Relaxed point defects in GaSmTe2 (R-3m)

Each is one defect in a periodic cell, named by the atoms that it adds and removes. Nearby atoms may have rearranged, and its site needn't be the most stable one. Unless it was free, the lattice is the bulk crystal's, which may come from another functional.

Te in place of one Sm atom (Ga12Sm11Te25, charge -3), relaxed in r2SCAN+rVV10:
48
Lattice="-8.7859 2.5363 -7.5411 -2.1965 -8.877 -7.5411 -10.9824 1.2681 7.5411" pbc="T T T"
Sm -10.943 -3.76 -11.303
Te -10.93 -6.335 -9.479
Te -6.566 -6.319 -9.477
Te -8.772 -2.476 -9.52
Te -13.102 -2.498 -9.448
Ga -17.566 -5.053 -7.643
Ga -13.085 -5.04 -7.533
Ga -8.761 -5.083 -7.42
Ga -4.45 -4.968 -7.449
Ga -10.869 -1.228 -7.448
Te -10.812 -3.571 -5.756
Te -8.669 -7.647 -5.627
Te -4.367 -7.593 -5.567
Te -19.745 -3.797 -5.638
Te -15.367 -3.777 -5.64
Te -13.102 -0.04 -5.555
Te -8.712 0.017 -5.581
Te -6.633 -3.855 -5.529
Te -12.265 -6.476 -3.916
Sm -15.234 -6.355 -3.806
Sm -13.064 -2.76 -3.802
Sm -17.587 -2.549 -3.796
Sm -4.348 -2.522 -3.8
Sm -15.331 1.283 -3.772
Sm -10.928 1.259 -3.762
Sm -6.513 1.265 -3.773
Sm -6.617 -6.351 -3.699
Sm -8.76 -2.546 -3.714
Te -15.368 -1.338 -1.985
Te -2.224 -1.252 -1.984
Te -11.005 -1.301 -1.931
Te -6.489 -1.229 -1.913
Te -13.149 2.494 -1.885
Te -8.674 -5.007 -1.827
Te -17.434 2.299 -1.756
Te -13.388 -4.854 -1.519
Ga -13.376 -0.162 -0.169
Ga -13.125 -7.577 -0.056
Ga -6.578 -3.8 -0.062
Ga -17.493 -0.052 -0.122
Ga -10.908 -3.799 -0.031
Ga -8.694 -0.009 0.026
Ga -4.416 0.014 0.172
Te -11.296 0.975 1.393
Te -13.156 -2.538 1.928
Te -8.737 -2.501 1.942
Te -15.373 1.249 1.881
Sm -10.88 -0.99 3.757

Te in place of one Ga atom (Ga11Sm12Te25, charge -1), relaxed in r2SCAN+rVV10:
48
Lattice="-8.7859 2.5363 -7.5411 -2.1965 -8.877 -7.5411 -10.9824 1.2681 7.5411" pbc="T T T"
Sm -10.976 -3.802 -11.334
Te -10.989 -6.351 -9.482
Te -6.621 -6.347 -9.429
Te -13.187 -2.584 -9.437
Te -8.804 -2.567 -9.43
Ga -13.21 -5.104 -7.556
Ga -8.824 -5.096 -7.563
Ga -15.41 -1.311 -7.562
Ga -17.543 -5.1 -7.471
Ga -10.92 -1.299 -7.537
Ga -4.597 -4.986 -7.399
Ga -6.58 -1.447 -7.414
Te -13.111 0.052 -5.744
Te -8.798 -7.624 -5.606
Te -4.422 -7.563 -5.636
Te -15.384 -3.88 -5.577
Te -19.721 -3.79 -5.552
Te -10.998 -3.823 -5.596
Te -8.764 -0.047 -5.63
Te -6.755 -3.891 -5.517
Sm -13.177 -2.418 -3.906
Sm -15.291 1.225 -3.889
Sm -10.979 -6.346 -3.751
Sm -4.474 -2.585 -3.792
Sm -17.559 -2.538 -3.763
Sm -10.934 1.298 -3.835
Sm -6.574 1.26 -3.792
Sm -6.596 -6.4 -3.711
Sm -8.846 -2.516 -3.703
Sm -15.233 -6.408 -3.545
Te -8.825 -5.098 -1.856
Te -2.464 -1.453 -1.876
Te -6.626 -1.264 -1.894
Te -15.365 -1.247 -1.92
Te -11.033 -1.211 -1.916
Te -13.166 2.47 -1.917
Te -13.512 -4.492 -1.778
Te -17.296 2.02 -1.804
Te -12.544 -7.168 -1.345
Ga -13.198 -0.002 0.018
Ga -8.821 -0.025 -0.023
Ga -4.398 0.047 -0.011
Ga -10.996 -3.781 0.066
Te -8.844 -2.528 1.947
Te -10.972 1.264 1.946
Te -13.169 -2.502 1.985
Te -15.314 1.258 2.001
Sm -10.984 -1.179 3.932
